Relaxed crystal structures

RbMnFeCl6 (Pmmm), relaxed in r2SCAN+U+rVV10:
{"group": "Pmmm", "cell": {"a": 6.89, "b": 6.957, "c": 4.886}, "sites": [["Rb", "1g", 0, 0.5, 0.5], ["Mn", "1a", 0, 0, 0], ["Fe", "1f", 0.5, 0.5, 0], ["Cl", "4y", 0.2556, 0.2611, 0], ["Cl", "1c", 0, 0, 0.5], ["Cl", "1h", 0.5, 0.5, 0.5]]}

AgMnFeCl6 (R3), relaxed in r2SCAN+U+rVV10:
{"group": "R3", "cell": {"a": 6.437, "c": 16.701}, "sites": [["Ag", "3a", 0, 0, 0.3], ["Mn", "3a", 0, 0, 0.5163], ["Fe", "3a", 0, 0, 0.0249], ["Cl", "9b", 0.392, 0.013, 0.2687], ["Cl", "9b", 0.6276, 0.9909, 0.7669]]}

K2NiMnCl6 (P4/mmm), relaxed in r2SCAN+U+rVV10:
{"group": "P4/mmm", "cell": {"a": 4.899, "c": 9.769}, "sites": [["K", "2h", 0.5, 0.5, 0.2603], ["Mn", "1a", 0, 0, 0], ["Ni", "1b", 0, 0, 0.5], ["Cl", "2f", 0, 0.5, 0], ["Cl", "2e", 0, 0.5, 0.5], ["Cl", "2g", 0, 0, 0.2588]]}
